Relaxed surfaces of TiMn2 (P63/mmc)

Miller indices refer to the conventional cell with roughly a = 4.8 Å, c = 7.9 Å. A slab's termination, or an adsorbate's site, needn't be the most stable one. Unless it was free, the lattice is the bulk crystal's, which may come from another functional.

A (0001) slab (32 Mn and 16 Ti atoms), relaxed in RPBE:
48
Lattice="4.7657 0 0 0 8.2543 0 0 0 30.4305" pbc="T T F"
Mn 2.383 4.151 7.665
Ti 2.383 1.296 8.046
Ti 0 5.566 7.995
Mn 2.383 5.631 9.24
Mn 0 1.335 9.337
Mn 1.128 3.381 9.26
Mn 3.637 3.381 9.26
Mn 1.182 7.587 9.32
Mn 3.584 7.587 9.32
Ti 2.383 1.372 10.808
Ti 0 5.5 10.771
Mn 2.383 4.115 11.256
Mn 0 0.006 11.368
Ti 0 2.762 11.775
Ti 2.383 6.868 11.784
Mn 2.383 2.721 13.247
Mn 1.16 4.831 13.234
Mn 3.606 4.831 13.234
Mn 1.236 0.714 13.266
Mn 3.53 0.714 13.266
Mn 0 6.814 13.255
Ti 0 2.76 14.712
Ti 2.383 6.87 14.719
Mn 0 0.006 15.206
Mn 2.383 4.121 15.224
Ti 2.383 1.367 15.719
Ti 0 5.512 15.711
Mn 0 1.406 17.184
Mn 1.147 3.413 17.164
Mn 3.619 3.413 17.164
Mn 2.383 5.568 17.176
Mn 1.223 7.55 17.197
Mn 3.542 7.55 17.197
Ti 0 5.513 18.647
Ti 2.383 1.366 18.655
Mn 2.383 4.121 19.063
Mn 0 0.012 19.175
Ti 0 2.755 19.623
Ti 2.383 6.882 19.66
Mn 2.383 2.792 21.094
Mn 1.201 4.795 21.111
Mn 3.565 4.795 21.111
Mn 1.255 0.747 21.171
Mn 3.511 0.747 21.171
Mn 0 6.75 21.191
Ti 0 2.831 22.385
Ti 2.383 6.815 22.435
Mn 0 8.231 22.765

A (0001) slab with O added as an adsorbate (64 Mn, 1 O and 32 Ti atoms), relaxed in RPBE with the first 50 atoms held:
97
Lattice="4.7657 8.2543 0 -4.7657 8.2543 0 0 0 30.4305" pbc="T T F"
Mn -2.383 4.151 6.415
Mn 2.383 4.151 6.415
Ti 0 5.566 6.745
Ti 0 13.82 6.745
Ti -2.383 9.55 6.796
Ti 2.383 9.55 6.796
Mn -1.128 3.381 8.01
Mn 1.128 3.381 8.01
Mn -2.383 5.631 7.99
Mn 2.383 5.631 7.99
Mn -1.128 11.635 8.01
Mn 1.128 11.635 8.01
Mn 0 1.335 8.087
Mn -3.584 7.587 8.07
Mn -1.182 7.587 8.07
Mn 1.182 7.587 8.07
Mn 3.584 7.587 8.07
Mn 0 9.59 8.087
Ti 0 5.5 9.521
Ti 0 13.754 9.521
Ti -2.383 9.626 9.558
Ti 2.383 9.626 9.558
Mn -2.383 12.37 10.006
Mn 2.383 12.37 10.006
Mn 0 0.006 10.118
Mn 0 8.261 10.118
Ti 0 2.762 10.525
Ti -2.383 6.868 10.534
Ti 2.383 6.868 10.534
Ti 0 11.016 10.525
Mn -1.16 4.831 11.984
Mn 1.16 4.831 11.984
Mn 0 6.814 12.005
Mn -3.53 8.969 12.016
Mn -1.236 8.969 12.016
Mn 1.236 8.969 12.016
Mn 3.53 8.969 12.016
Mn -2.383 10.976 11.997
Mn 2.383 10.976 11.997
Mn -1.16 13.085 11.984
Mn 1.16 13.085 11.984
Mn 0 15.068 12.005
Ti 0 2.76 13.462
Ti -2.383 6.87 13.469
Ti 2.383 6.87 13.469
Ti 0 11.014 13.462
Mn 0 0.006 13.956
Mn 0 8.26 13.956
Mn -2.383 12.375 13.974
Mn 2.383 12.375 13.974
Ti 0 5.509 14.464
Ti -2.38 9.627 14.463
Ti 2.38 9.627 14.463
Ti 0 13.76 14.451
Mn 0 1.416 15.933
Mn -1.149 3.41 15.924
Mn 1.148 3.41 15.924
Mn -2.384 5.562 15.927
Mn 2.384 5.562 15.927
Mn -3.54 7.547 15.934
Mn 3.539 7.547 15.934
Mn -1.225 7.552 15.945
Mn 1.225 7.552 15.945
Mn 0 9.662 15.936
Mn -1.146 11.665 15.916
Mn 1.146 11.665 15.916
Ti 0 5.512 17.403
Ti -2.387 9.625 17.4
Ti 2.387 9.625 17.399
Ti 0 13.762 17.377
Mn -2.381 4.124 17.823
Mn 2.381 4.124 17.823
Mn 0 0.006 17.933
Mn 0 8.263 17.914
Ti 0 2.772 18.414
Ti -2.387 6.883 18.401
Ti 2.387 6.883 18.4
Ti 0 11.004 18.371
Mn -1.203 4.826 19.886
Mn 1.204 4.827 19.886
Mn 0 6.764 19.946
Mn -3.54 8.985 19.876
Mn -1.262 9.002 19.914
Mn 1.263 9.001 19.913
Mn 3.538 8.987 19.874
Mn -2.414 11.04 19.852
Mn 2.415 11.04 19.852
Mn -1.209 13.061 19.861
Mn 1.21 13.062 19.862
Mn -0.001 14.968 19.876
Ti 0.002 11.091 21.123
Ti -2.512 6.899 21.196
Ti 2.514 6.901 21.196
Ti 0.001 2.788 21.301
Mn 0.001 8.241 21.5
Mn 0.003 0.219 21.676
O 0 1.604 22.774

A (0001) slab with O added as an adsorbate (64 Mn, 1 O and 32 Ti atoms), relaxed in RPBE with the first 50 atoms held:
97
Lattice="4.7657 8.2543 0 -4.7657 8.2543 0 0 0 30.4305" pbc="T T F"
Mn -2.383 4.151 6.415
Mn 2.383 4.151 6.415
Ti 0 5.566 6.745
Ti 0 13.82 6.745
Ti -2.383 9.55 6.796
Ti 2.383 9.55 6.796
Mn -1.128 3.381 8.01
Mn 1.128 3.381 8.01
Mn -2.383 5.631 7.99
Mn 2.383 5.631 7.99
Mn -1.128 11.635 8.01
Mn 1.128 11.635 8.01
Mn 0 1.335 8.087
Mn -3.584 7.587 8.07
Mn -1.182 7.587 8.07
Mn 1.182 7.587 8.07
Mn 3.584 7.587 8.07
Mn 0 9.59 8.087
Ti 0 5.5 9.521
Ti 0 13.754 9.521
Ti -2.383 9.626 9.558
Ti 2.383 9.626 9.558
Mn -2.383 12.37 10.006
Mn 2.383 12.37 10.006
Mn 0 0.006 10.118
Mn 0 8.261 10.118
Ti 0 2.762 10.525
Ti -2.383 6.868 10.534
Ti 2.383 6.868 10.534
Ti 0 11.016 10.525
Mn -1.16 4.831 11.984
Mn 1.16 4.831 11.984
Mn 0 6.814 12.005
Mn -3.53 8.969 12.016
Mn -1.236 8.969 12.016
Mn 1.236 8.969 12.016
Mn 3.53 8.969 12.016
Mn -2.383 10.976 11.997
Mn 2.383 10.976 11.997
Mn -1.16 13.085 11.984
Mn 1.16 13.085 11.984
Mn 0 15.068 12.005
Ti 0 2.76 13.462
Ti -2.383 6.87 13.469
Ti 2.383 6.87 13.469
Ti 0 11.014 13.462
Mn 0 0.006 13.956
Mn 0 8.26 13.956
Mn -2.383 12.375 13.974
Mn 2.383 12.375 13.974
Ti -0.003 5.504 14.455
Ti -2.383 9.631 14.457
Ti 2.383 9.625 14.46
Ti 0.003 13.758 14.455
Mn 0.007 1.405 15.931
Mn -1.149 3.413 15.926
Mn 1.14 3.412 15.922
Mn -2.383 5.558 15.936
Mn 2.383 5.564 15.927
Mn -3.534 7.549 15.935
Mn -1.232 7.549 15.935
Mn 1.221 7.539 15.94
Mn 3.544 7.539 15.94
Mn -0.007 9.659 15.931
Mn -1.14 11.666 15.922
Mn 1.149 11.667 15.926
Ti -0.02 5.507 17.401
Ti -2.383 9.626 17.394
Ti 2.383 9.626 17.367
Ti 0.02 13.761 17.401
Mn -2.383 12.364 17.803
Mn -2.383 4.127 17.855
Mn -0.003 8.244 17.92
Mn 0.003 16.498 17.92
Ti -0.004 2.747 18.384
Ti -2.383 6.887 18.414
Ti 2.383 6.853 18.396
Ti 0.004 11.001 18.384
Mn 1.153 4.776 19.835
Mn 1.251 8.997 19.822
Mn 3.515 8.997 19.822
Mn 2.383 11.095 19.838
Mn -1.153 13.03 19.835
Mn -1.194 4.881 19.922
Mn -3.5 9.002 19.91
Mn -1.265 9.002 19.91
Mn -2.383 11.064 19.883
Mn 1.194 13.135 19.922
Mn -0.009 6.827 19.961
Mn 0.009 15.081 19.961
Ti 0.026 2.711 21.17
Ti 2.383 6.592 21.206
Ti -2.383 7.078 21.216
Ti -0.026 10.966 21.17
Mn 0.747 8.49 21.705
Mn 4.019 8.49 21.705
O 2.383 8.012 22.595
